Relaxed point defects in Rh2TiIn (I4/mmm)

Each is one defect in a periodic cell, named by the atoms that it adds and removes. Nearby atoms may have rearranged, and its site needn't be the most stable one. Unless it was free, the lattice is the bulk crystal's, which may come from another functional.

One Ti vacancy (In16Rh32Ti15), relaxed in r2SCAN:
63
Lattice="0 8.4644 6.9107 8.4644 0 6.9107 16.9288 16.9288 13.8214" pbc="T T T"
In 4.232 0 3.455
Ti 2.125 2.125 3.463
In 0 4.232 3.455
In 4.232 4.232 3.455
Rh 6.341 4.205 5.217
Rh 4.205 6.341 5.217
In 6.476 1.988 6.911
Ti 4.232 4.232 6.911
Ti 8.464 4.188 6.911
In 6.343 6.343 6.911
In 1.988 6.476 6.911
Ti 4.188 8.464 6.911
Ti 8.464 8.464 6.911
Rh 6.341 4.205 8.604
Rh 4.205 6.341 8.604
Rh 8.464 6.337 8.619
Rh 6.337 8.464 8.619
In 8.464 8.464 10.333
Ti 10.589 6.34 10.358
In 12.697 8.464 10.366
Ti 6.34 10.589 10.358
Ti 10.589 10.589 10.358
In 8.464 12.697 10.366
In 12.697 12.697 10.366
Rh 8.464 6.322 11.98
Rh 6.322 8.464 11.98
Rh 10.607 8.464 11.98
Rh 8.464 10.607 11.98
Rh 14.801 8.464 12.113
Rh 12.67 10.588 12.128
Rh 10.588 12.67 12.128
Rh 14.805 12.724 12.128
Rh 8.464 14.801 12.113
Rh 12.724 14.805 12.128
In 10.453 10.453 13.821
In 14.807 10.586 13.821
Ti 12.697 12.697 13.821
Ti 16.929 12.741 13.821
In 10.586 14.807 13.821
In 14.94 14.94 13.821
Ti 12.741 16.929 13.821
Rh 12.67 10.588 15.515
Rh 16.929 10.592 15.53
Rh 10.588 12.67 15.515
Rh 14.805 12.724 15.515
Rh 12.724 14.805 15.515
Rh 10.592 16.929 15.53
Rh 16.929 14.786 15.663
Rh 14.786 16.929 15.663
Rh 19.071 16.929 15.663
Rh 16.929 19.071 15.663
Ti 14.804 14.804 17.284
Ti 19.054 14.804 17.284
In 16.929 16.929 17.309
Ti 14.804 19.054 17.284
Rh 19.056 16.929 19.024
Rh 16.929 19.056 19.024
Rh 21.188 19.052 19.039
Rh 19.052 21.188 19.039
In 19.051 19.051 20.732
Rh 21.188 19.052 22.425
Rh 19.052 21.188 22.425
Ti 23.268 23.268 24.18
